Relaxed structures from a DFT study of one Hf atom on free-standing monolayer 1H-WSe2 with two Se vacancies, one in each face and as close as they can be

They can include metastable forms and reference structures, such as a clean host or a free molecule. Learned potentials proposed many of the starting structures, and made any amorphous part.

A slab (HfSe52W27, net moment 2 μB), relaxed in r2SCAN+rVV10:
80
Lattice="14.8463 8.5715 0 -14.8463 8.5715 0 0 0 17" pbc="T T F"
Se -1.601 2.834 6.674
Se 1.599 2.834 6.674
Se -4.934 2.871 6.705
Se 4.931 2.871 6.705
Se -9.908 5.743 6.709
Se -6.596 5.736 6.711
Se -3.29 5.716 6.71
Se -0.001 5.727 6.709
Se 3.287 5.715 6.71
Se 6.593 5.736 6.711
Se 9.906 5.743 6.709
Se -11.614 8.576 6.674
Se -8.274 8.597 6.71
Se -4.95 8.595 6.717
Se -1.651 8.6 6.711
Se 1.649 8.6 6.711
Se 4.947 8.595 6.717
Se 8.272 8.597 6.71
Se 11.611 8.576 6.674
Se -6.603 11.45 6.711
Se 6.601 11.45 6.711
Se -3.286 11.473 6.71
Se -0.001 11.472 6.706
Se 3.284 11.473 6.71
Se -1.635 14.376 6.674
Se 1.633 14.376 6.674
W -1.518 0.899 8.332
W 1.515 0.899 8.333
W -0.001 15.416 8.332
W -6.591 3.828 8.373
W -3.272 3.794 8.363
W -0.001 3.796 8.353
W 3.27 3.794 8.363
W 6.588 3.828 8.373
W -11.581 6.709 8.352
W -8.255 6.691 8.371
W -4.941 6.68 8.376
W -1.648 6.684 8.371
W 1.646 6.684 8.371
W 4.939 6.68 8.376
W 8.253 6.691 8.371
W 11.578 6.709 8.352
W -9.947 9.543 8.363
W -6.613 9.545 8.376
W 6.61 9.545 8.376
W 9.945 9.543 8.363
W -3.296 9.561 8.376
W -0.001 9.558 8.374
W 3.294 9.561 8.376
W -4.946 12.41 8.371
W -1.631 12.449 8.363
W 1.629 12.449 8.363
W 4.944 12.41 8.371
Se -1.596 2.781 10.033
Se 1.593 2.781 10.034
Se -4.93 2.869 10.028
Se 4.928 2.869 10.028
Se -9.919 5.75 10.023
Se -6.599 5.736 10.037
Se -3.286 5.708 10.032
Se -0.001 5.715 10.023
Se 3.284 5.708 10.032
Se 6.597 5.736 10.037
Se 9.917 5.75 10.023
Se -11.662 8.597 10.033
Se -8.282 8.598 10.032
Se -4.95 8.595 10.035
Se -1.649 8.597 10.037
Se 1.647 8.597 10.037
Se 4.947 8.595 10.035
Se 8.28 8.598 10.032
Se 11.66 8.597 10.033
Se -6.602 11.453 10.037
Se -3.281 11.48 10.032
Se -0.001 11.476 10.028
Se 3.279 11.48 10.032
Se 6.599 11.453 10.037
Se -1.592 14.408 10.033
Se 1.59 14.408 10.033
Hf -0.001 0.024 10.326

A slab (HfSe52W27, net moment 2 μB), relaxed in r2SCAN+rVV10:
80
Lattice="14.8463 8.5715 0 -14.8463 8.5715 0 0 0 17" pbc="T T F"
Se 11.551 8.569 6.721
Se -1.65 14.29 6.722
Se -1.58 2.823 6.758
Se -4.924 2.855 6.786
Se 1.651 2.857 6.845
Se 4.948 2.857 6.847
Se -9.872 5.722 6.805
Se -6.577 5.721 6.794
Se -3.271 5.703 6.787
Se 0.019 5.734 6.805
Se 3.313 5.714 6.82
Se 6.595 5.713 6.8
Se 9.884 5.707 6.768
Se -11.549 8.574 6.845
Se -8.243 8.585 6.821
Se -4.931 8.572 6.794
Se -1.634 8.589 6.785
Se 1.665 8.588 6.794
Se 4.957 8.588 6.792
Se 8.258 8.575 6.777
W -14.671 8.669 6.835
Se -6.602 11.428 6.8
Se -3.292 11.436 6.779
Se 6.621 11.435 6.784
Se 0.009 11.452 6.786
Se 3.303 11.46 6.786
Se 1.654 14.364 6.758
W 13.231 9.415 8.346
W -0.078 15.322 8.348
W -3.256 3.781 8.442
W 8.255 6.675 8.446
W 11.557 6.673 8.408
W 9.923 9.513 8.441
W -4.939 12.384 8.446
W -1.647 12.409 8.443
W 1.645 12.434 8.442
W -6.571 3.808 8.451
W 0.007 3.847 8.492
W 3.319 3.834 8.519
W 6.61 3.817 8.481
W -11.513 6.656 8.492
W -8.221 6.667 8.471
W -4.918 6.661 8.456
W -1.638 6.688 8.453
W 1.663 6.692 8.471
W 4.963 6.692 8.468
W -9.868 9.53 8.52
W -6.57 9.524 8.469
W -3.282 9.538 8.452
W 0.012 9.549 8.452
W 6.619 9.533 8.45
W 3.309 9.554 8.455
W 4.972 12.382 8.452
Hf 1.668 0.965 8.711
Se -4.911 2.843 10.106
Se -1.591 2.756 10.083
Se -6.562 5.707 10.125
Se -3.268 5.689 10.113
Se 6.618 5.737 10.131
Se 9.917 5.727 10.093
Se -0.006 5.767 10.133
Se 3.324 5.765 10.149
Se 11.613 8.53 10.106
Se -8.193 8.568 10.15
Se -4.913 8.569 10.124
Se -1.635 8.595 10.12
Se 1.662 8.608 10.125
Se 4.964 8.605 10.122
Se 8.275 8.575 10.113
Se -6.57 11.436 10.131
Se 6.626 11.43 10.118
Se -3.283 11.451 10.114
Se 0.007 11.469 10.107
Se 3.292 11.47 10.113
Se 4.991 14.255 10.132
Se -1.654 14.364 10.108
Se 1.592 14.387 10.084
Se 4.974 2.873 10.169
Se 1.628 3.022 10.279
Se -11.418 8.472 10.279

A slab (HfSe52W27, net moment 2 μB), relaxed in r2SCAN+rVV10:
80
Lattice="14.8463 8.5715 0 -14.8463 8.5715 0 0 0 17" pbc="T T F"
Se 1.714 3.29 6.593
Se -1.888 14.103 6.618
Se -9.825 5.695 6.746
Se -4.853 2.829 6.842
Se 4.956 2.931 6.833
Se -6.571 5.707 6.834
Se -3.252 5.671 6.835
Se 9.836 5.705 6.83
Se -0.002 5.844 6.82
Se 6.597 5.77 6.828
Se 3.364 5.914 6.803
Se -4.992 8.527 6.826
Se -11.713 8.569 6.844
Se -8.319 8.59 6.841
Se -1.674 8.598 6.821
Se 8.341 8.598 6.827
Se 1.669 8.657 6.83
Se 4.999 8.69 6.823
Se -3.4 11.343 6.804
Se -6.631 11.416 6.83
Se -0.043 11.429 6.832
Se 3.264 11.527 6.839
Se 6.648 11.457 6.834
Se 1.519 14.451 6.826
Se -1.486 2.737 6.859
Se 11.797 8.534 6.894
W -1.261 0.813 8.496
Hf 1.832 1.729 8.502
W -3.186 3.75 8.495
W -6.533 3.805 8.494
W 6.599 3.849 8.496
W 0.028 3.96 8.497
W 3.405 4.058 8.498
W -4.923 6.634 8.494
W -8.257 6.657 8.495
W -1.649 6.721 8.494
W 8.24 6.698 8.494
W 1.68 6.766 8.495
W 4.984 6.805 8.494
W -6.636 9.504 8.495
W -3.359 9.487 8.494
W -0.016 9.548 8.493
W 10.024 9.493 8.494
W -9.954 9.6 8.498
W 3.324 9.619 8.493
W 6.676 9.566 8.493
W -1.771 12.261 8.493
W -4.99 12.355 8.494
W 4.973 12.432 8.494
W 1.575 12.453 8.493
W -0.526 14.762 8.495
W -3.306 15.134 8.494
W 3.493 15.12 8.496
W 1.173 16.383 8.497
Se -1.488 2.736 10.134
Se -4.854 2.828 10.146
Se 11.795 8.533 10.095
Se 3.264 11.527 10.148
Se 4.958 2.932 10.162
Se -9.824 5.693 10.243
Se -6.57 5.706 10.154
Se -3.253 5.672 10.154
Se 9.836 5.705 10.158
Se -0.003 5.847 10.171
Se 6.598 5.771 10.161
Se 3.365 5.917 10.188
Se -4.991 8.527 10.163
Se -11.712 8.565 10.152
Se -8.317 8.589 10.152
Se -1.674 8.598 10.166
Se 8.34 8.598 10.16
Se 1.67 8.658 10.157
Se 4.999 8.691 10.164
Se -3.4 11.343 10.183
Se -6.63 11.417 10.16
Se -0.043 11.429 10.155
Se 6.648 11.456 10.153
Se 1.518 14.449 10.164
Se 1.714 3.295 10.407
Se -1.889 14.103 10.369

A slab (HfSe52W27, net moment 2 μB), relaxed in r2SCAN+rVV10:
80
Lattice="14.8463 8.5715 0 -14.8463 8.5715 0 0 0 17" pbc="T T F"
Se 6.602 5.725 6.746
Se 9.912 5.723 6.735
Se 8.256 8.59 6.738
Se 11.598 8.577 6.676
Se -6.587 11.427 6.746
Se -3.28 11.427 6.738
Se -1.62 14.328 6.676
Se -1.616 2.804 6.755
Se 1.645 2.791 6.769
Se -4.943 2.863 6.758
Se 4.97 2.869 6.761
Se -9.937 5.743 6.787
Se -6.612 5.726 6.77
Se -3.292 5.686 6.768
Se 0.004 5.667 6.787
Se 3.301 5.681 6.77
Se -11.608 8.602 6.771
Se -8.276 8.59 6.771
Se -4.945 8.562 6.759
Se -1.639 8.552 6.76
Se 1.653 8.554 6.769
Se 4.942 8.581 6.758
Se 0.007 11.432 6.758
Se 6.586 11.449 6.76
Se 3.278 11.45 6.767
Se 1.62 14.343 6.756
W 0.917 0.531 7.844
W 13.254 9.436 8.339
W -0.049 15.333 8.339
W 0.017 3.746 8.443
W -6.601 3.814 8.425
W -3.284 3.776 8.429
W 6.623 3.824 8.419
W -1.647 6.646 8.432
W 1.653 6.642 8.437
W -11.594 6.714 8.443
W -8.268 6.683 8.438
W -4.943 6.658 8.429
W 4.951 6.672 8.42
W 8.261 6.685 8.397
W 11.598 6.697 8.373
W -6.593 9.524 8.42
W -3.289 9.524 8.415
W 0.002 9.521 8.424
W 3.295 9.534 8.428
W 6.604 9.533 8.415
W 9.925 9.516 8.403
W -4.927 12.384 8.397
W -1.642 12.41 8.403
W 1.628 12.412 8.429
W 4.931 12.395 8.432
W 3.364 3.786 8.453
W -9.886 9.593 8.454
Se 9.933 5.735 10.041
Se -1.605 2.731 10.088
Se 5.006 2.891 10.118
Se -6.605 5.718 10.092
Se -3.294 5.686 10.095
Se -0.004 5.683 10.093
Se 3.321 5.718 10.1
Se 6.626 5.737 10.075
Se 11.611 8.549 10.07
Se -8.235 8.589 10.101
Se -4.938 8.574 10.083
Se -1.647 8.565 10.086
Se 1.649 8.565 10.091
Se 4.956 8.581 10.082
Se 8.269 8.578 10.069
Se -6.565 11.442 10.076
Se -3.284 11.444 10.069
Se -0.017 11.441 10.078
Se 3.277 11.448 10.095
Se 6.593 11.435 10.086
Se 9.899 11.409 10.078
Se 4.919 14.299 10.093
Se -1.638 14.353 10.07
Se 1.561 14.388 10.088
Hf 0.882 0.511 10.324
Se 1.68 2.951 10.271
Se -11.452 8.551 10.271

A slab (HfSe52W27, net moment 2 μB), relaxed in r2SCAN+rVV10:
80
Lattice="14.8463 8.5715 0 -14.8463 8.5715 0 0 0 17" pbc="T T F"
Se 1.765 3.309 6.396
Se -1.64 2.631 6.749
Se -0.028 5.864 6.748
Se 3.357 5.849 6.848
Se -1.733 14.326 6.84
Se -6.614 5.713 6.939
Se -3.29 5.685 6.86
Se 6.579 5.735 6.923
Se 9.835 5.699 6.916
Se 11.483 8.502 6.875
Se -4.941 8.569 6.903
Se -1.647 8.636 6.889
Se 4.928 8.644 6.94
Se 8.211 8.576 6.926
Se 1.653 8.669 6.911
Se -9.854 11.383 6.896
Se -6.607 11.421 6.925
Se 9.877 11.4 6.895
Se -3.31 11.452 6.915
Se -9.919 5.744 6.994
Se -8.269 8.552 6.973
Se 6.573 11.448 6.954
Se 0.015 11.521 6.954
Se 3.249 11.536 6.993
Se 1.587 14.476 7.072
Hf 0.641 1.193 7.267
Se -11.763 8.647 7.39
W -0.023 3.898 8.288
W 3.344 3.871 8.423
W -3.25 3.736 8.496
W -1.634 6.681 8.508
W 1.633 6.696 8.501
W 6.582 3.819 8.583
W -4.914 6.649 8.556
W 11.481 6.647 8.584
W 4.937 6.718 8.585
W 8.215 6.672 8.594
W 13.139 9.236 8.558
W -6.573 9.511 8.59
W -3.297 9.536 8.569
W 6.586 9.537 8.611
W 9.881 9.501 8.58
W -0.013 9.576 8.582
W 3.28 9.587 8.616
W -4.969 12.379 8.587
W -1.679 12.429 8.586
W 8.264 12.37 8.59
W -0.298 15.407 8.583
W -8.236 6.656 8.652
W -9.807 9.561 8.706
W 4.954 12.406 8.652
W 1.598 12.501 8.656
W -11.43 6.622 8.803
W -13.428 8.53 9.426
Se 1.574 2.504 9.623
Se -1.534 2.728 10.065
Se 0.013 5.639 10.127
Se -4.88 2.854 10.211
Se 4.894 2.934 10.245
Se -3.238 5.642 10.169
Se 3.244 5.696 10.173
Se -4.906 8.547 10.236
Se -1.646 8.556 10.218
Se 1.621 8.567 10.226
Se -6.609 11.427 10.249
Se -3.31 11.431 10.247
Se -6.526 5.698 10.257
Se 6.566 5.728 10.254
Se 9.844 5.698 10.263
Se 11.516 8.523 10.297
Se -8.135 8.572 10.316
Se 4.921 8.601 10.275
Se 8.238 8.573 10.266
Se 6.631 11.422 10.283
Se -0.038 11.478 10.27
Se 3.252 11.49 10.303
Se -1.724 14.323 10.293
Se 5.061 14.213 10.401
Se 1.492 14.541 10.35
Se -11.207 8.481 10.604

A slab (HfSe52W27), relaxed in r2SCAN+rVV10:
80
Lattice="14.8463 8.5715 0 -14.8463 8.5715 0 0 0 17" pbc="T T F"
Se -1.783 3.447 6.346
Se 1.578 2.596 6.832
Se 0.026 5.934 6.788
Se 3.273 5.682 6.927
Se -3.372 5.892 6.91
Se 9.844 11.377 6.921
Se 1.727 14.299 6.942
Se -9.847 5.689 6.997
Se -6.592 5.736 6.991
Se 6.596 5.704 7.001
Se 9.905 5.727 7.04
Se -11.534 8.474 6.955
Se 8.267 8.546 7.035
Se -8.243 8.572 7.005
Se 4.936 8.563 6.975
Se -4.949 8.657 7.008
Se -1.664 8.7 6.98
Se 1.648 8.651 6.973
Se -9.912 11.386 6.964
Se -6.594 11.444 7.025
Se 3.307 11.446 7.003
Se 6.595 11.413 6.991
Se -0.015 11.518 7.043
Se -3.259 11.537 7.062
Se -1.568 14.462 7.165
Hf -0.74 1.38 7.303
Se 11.756 8.614 7.358
W -0.033 3.991 8.333
W -3.351 3.866 8.434
W 3.217 3.732 8.559
W -6.579 3.805 8.635
W 4.904 6.643 8.624
W -4.952 6.73 8.648
W -1.631 6.728 8.558
W 1.625 6.689 8.58
W -13.224 9.106 8.638
W 6.556 3.793 8.655
W 8.231 6.641 8.706
W -8.229 6.664 8.669
W -9.925 9.493 8.654
W -6.608 9.535 8.682
W 3.304 9.531 8.652
W 6.575 9.504 8.656
W -3.3 9.595 8.689
W 0.004 9.579 8.665
W 9.862 9.553 8.731
W -4.963 12.406 8.717
W 1.68 12.409 8.687
W 4.972 12.372 8.67
W -1.612 12.484 8.739
W 3.363 15.193 8.681
W 0.326 15.337 8.718
W 11.416 6.634 8.837
W 13.427 8.523 9.395
Se -1.577 2.547 9.653
Se 1.464 2.711 10.066
Se 3.222 5.63 10.235
Se -3.249 5.686 10.2
Se -0.029 5.67 10.208
Se 4.842 2.85 10.275
Se -4.869 2.93 10.273
Se -6.566 5.713 10.315
Se 6.52 5.694 10.321
Se 4.918 8.534 10.311
Se -8.264 8.572 10.335
Se -4.941 8.601 10.348
Se -1.64 8.575 10.302
Se 1.645 8.556 10.297
Se -6.652 11.425 10.348
Se 3.323 11.414 10.338
Se 6.627 11.415 10.317
Se -9.835 5.686 10.353
Se -11.563 8.524 10.376
Se 8.172 8.574 10.351
Se -3.276 11.489 10.381
Se 0.023 11.466 10.363
Se 1.748 14.278 10.426
Se -1.52 14.532 10.415
Se 9.787 5.649 10.456
Se 11.261 8.493 10.654

A slab (HfSe52W27, net moment 2 μB), relaxed in r2SCAN+rVV10:
80
Lattice="14.8463 8.5715 0 -14.8463 8.5715 0 0 0 17" pbc="T T F"
Se 11.523 8.534 6.743
Se -11.299 8.639 6.706
Se -1.766 14.283 6.729
Se -4.918 2.862 6.807
Se 5.011 2.915 6.807
Se -3.245 5.639 6.827
Se 0.032 5.617 6.842
Se -6.573 5.722 6.817
Se 3.29 5.68 6.824
Se 9.827 5.702 6.779
Se -9.897 5.77 6.79
Se 6.574 5.755 6.801
Se -4.895 8.541 6.809
Se -8.165 8.595 6.806
Se -1.612 8.552 6.813
Se 1.647 8.581 6.814
Se 4.914 8.623 6.798
Se 8.223 8.605 6.788
Se -6.578 11.427 6.811
Se -3.296 11.412 6.802
Se 0.009 11.515 6.82
Se 6.581 11.476 6.805
Se 3.226 11.558 6.82
Se 1.499 14.673 6.778
Se -1.549 2.679 6.85
Se 1.68 2.613 6.956
W -13.718 8.68 7.404
W 11.468 6.653 8.446
W -11.49 6.806 8.445
W 13.219 9.193 8.414
W -0.395 15.39 8.439
W -3.237 3.713 8.482
W 0.048 3.711 8.529
W -6.583 3.815 8.47
W 3.388 3.778 8.512
W 6.631 3.853 8.479
W -4.899 6.638 8.479
W -1.61 6.628 8.479
W -8.235 6.69 8.476
W 1.654 6.65 8.484
W 4.925 6.709 8.468
W 8.22 6.699 8.456
W -6.532 9.513 8.478
W -3.267 9.51 8.472
W 9.892 9.525 8.454
W -9.747 9.636 8.494
W 0.012 9.565 8.468
W 3.274 9.597 8.462
W 6.576 9.562 8.458
W -4.944 12.383 8.464
W -1.678 12.414 8.469
W 4.922 12.457 8.464
W 1.587 12.591 8.469
Hf -13.812 8.958 9.901
Se -1.548 2.6 10.136
Se -3.246 5.642 10.137
Se -6.577 5.714 10.134
Se 0.018 5.674 10.147
Se 3.315 5.729 10.15
Se 9.836 5.715 10.129
Se -9.914 5.765 10.141
Se 6.587 5.772 10.133
Se -4.89 8.545 10.144
Se 11.538 8.529 10.128
Se -1.61 8.564 10.131
Se 1.653 8.601 10.125
Se 4.92 8.632 10.124
Se 8.228 8.604 10.123
Se -6.564 11.435 10.137
Se -3.296 11.423 10.135
Se 9.917 11.411 10.132
Se 0.011 11.514 10.113
Se 6.576 11.469 10.121
Se 3.226 11.553 10.105
Se 1.492 14.618 10.113
Se 5.039 2.919 10.182
Se -8.153 8.585 10.159
Se -1.786 14.31 10.199
Se 1.71 2.898 10.294
Se -11.296 8.607 10.264

A slab (HfSe52W27, net moment 2 μB), relaxed in r2SCAN+rVV10:
80
Lattice="14.8463 8.5715 0 -14.8463 8.5715 0 0 0 17" pbc="T T F"
Se 1.707 2.896 6.707
Se -11.295 8.605 6.732
Se 5.037 2.918 6.818
Se -8.154 8.584 6.84
Se -1.787 14.31 6.801
Se -1.552 2.6 6.865
Se -3.248 5.641 6.863
Se -6.579 5.713 6.865
Se 0.016 5.671 6.855
Se 3.312 5.728 6.851
Se 9.834 5.714 6.871
Se -9.916 5.763 6.858
Se 6.585 5.771 6.867
Se -4.891 8.544 6.856
Se 11.537 8.528 6.872
Se -1.612 8.563 6.869
Se 1.651 8.6 6.876
Se 4.917 8.631 6.876
Se 8.226 8.603 6.877
Se -6.566 11.434 6.863
Se -3.298 11.422 6.865
Se 9.915 11.41 6.868
Se 0.009 11.513 6.887
Se 6.574 11.468 6.878
Se 3.223 11.552 6.895
Se 1.489 14.617 6.887
Hf -13.811 8.954 7.099
W -3.24 3.713 8.518
W 0.046 3.708 8.472
W -6.585 3.813 8.529
W 3.386 3.776 8.489
W 6.629 3.852 8.521
W -4.901 6.637 8.521
W -1.613 6.627 8.522
W 1.652 6.649 8.517
W -8.237 6.688 8.523
W 4.923 6.707 8.532
W 8.218 6.698 8.544
W -6.533 9.512 8.521
W -3.268 9.509 8.529
W 9.89 9.523 8.545
W -9.748 9.635 8.505
W 0.01 9.564 8.533
W 3.272 9.596 8.538
W 6.573 9.56 8.541
W -4.946 12.382 8.536
W -1.679 12.413 8.532
W 4.92 12.455 8.535
W 1.585 12.591 8.531
W 11.466 6.653 8.555
W -11.491 6.804 8.554
W 13.216 9.193 8.586
W -0.397 15.389 8.561
W -13.719 8.68 9.596
Se 1.678 2.613 10.047
Se -1.553 2.678 10.151
Se -4.921 2.861 10.193
Se 5.01 2.913 10.192
Se -3.248 5.639 10.174
Se 0.03 5.616 10.159
Se -6.575 5.721 10.183
Se 3.289 5.678 10.176
Se 9.825 5.701 10.221
Se -9.899 5.769 10.209
Se 6.572 5.753 10.198
Se -4.897 8.54 10.191
Se -8.167 8.594 10.193
Se -1.614 8.551 10.188
Se 1.646 8.58 10.186
Se 4.912 8.622 10.201
Se 8.221 8.604 10.212
Se -6.58 11.426 10.189
Se -3.298 11.411 10.199
Se 0.008 11.515 10.18
Se 6.579 11.475 10.194
Se 3.224 11.557 10.18
Se 1.498 14.673 10.221
Se 11.521 8.533 10.257
Se -11.301 8.638 10.293
Se -1.768 14.283 10.272

A slab (HfSe52W27), relaxed in r2SCAN+rVV10:
80
Lattice="14.8463 8.5715 0 -14.8463 8.5715 0 0 0 17" pbc="T T F"
Hf -0.007 0.011 6.674
Se -1.601 2.768 6.966
Se 1.587 2.768 6.966
Se -4.936 2.856 6.972
Se 4.922 2.856 6.972
Se -9.925 5.736 6.977
Se -6.605 5.723 6.963
Se -3.292 5.695 6.968
Se -0.007 5.702 6.977
Se 3.278 5.695 6.968
Se 6.591 5.723 6.963
Se 9.91 5.736 6.977
Se -11.668 8.584 6.966
Se -8.288 8.585 6.968
Se -4.956 8.582 6.965
Se -1.655 8.584 6.963
Se 1.641 8.584 6.963
Se 4.942 8.582 6.965
Se 8.274 8.585 6.968
Se 11.654 8.584 6.966
Se -6.608 11.44 6.963
Se 6.593 11.44 6.963
Se -3.287 11.467 6.968
Se -0.007 11.462 6.972
Se 3.273 11.467 6.968
Se -1.599 14.394 6.967
Se 1.584 14.394 6.967
W -6.597 3.815 8.626
W -3.277 3.78 8.637
W -0.007 3.783 8.648
W 3.264 3.781 8.637
W 6.583 3.815 8.627
W -11.586 6.696 8.647
W -8.261 6.678 8.629
W -4.947 6.667 8.624
W -1.654 6.671 8.629
W 1.641 6.671 8.629
W 4.933 6.667 8.624
W 8.247 6.678 8.629
W 11.572 6.696 8.647
W -9.953 9.529 8.637
W -6.619 9.532 8.624
W -3.302 9.547 8.624
W -0.007 9.545 8.627
W 3.288 9.547 8.624
W 6.605 9.532 8.624
W 9.939 9.529 8.637
W -4.952 12.396 8.629
W -1.637 12.436 8.637
W 1.623 12.436 8.637
W 4.938 12.397 8.629
W -1.524 0.886 8.667
W 1.51 0.886 8.667
W -0.007 15.402 8.667
Se -1.607 2.821 10.326
Se 1.593 2.821 10.326
Se -4.939 2.858 10.294
Se 4.925 2.858 10.295
Se -9.914 5.73 10.291
Se -6.601 5.723 10.289
Se -3.295 5.702 10.29
Se -0.007 5.714 10.291
Se 3.281 5.702 10.29
Se 6.587 5.723 10.289
Se 9.9 5.73 10.291
Se -11.62 8.562 10.326
Se -8.28 8.584 10.29
Se -4.956 8.582 10.283
Se -1.657 8.586 10.29
Se 1.643 8.587 10.29
Se 4.942 8.582 10.283
Se 8.266 8.584 10.29
Se 11.606 8.563 10.326
Se -6.609 11.437 10.289
Se 6.595 11.437 10.289
Se -3.292 11.46 10.29
Se -0.007 11.459 10.295
Se 3.278 11.46 10.29
Se -1.641 14.363 10.326
Se 1.627 14.363 10.326
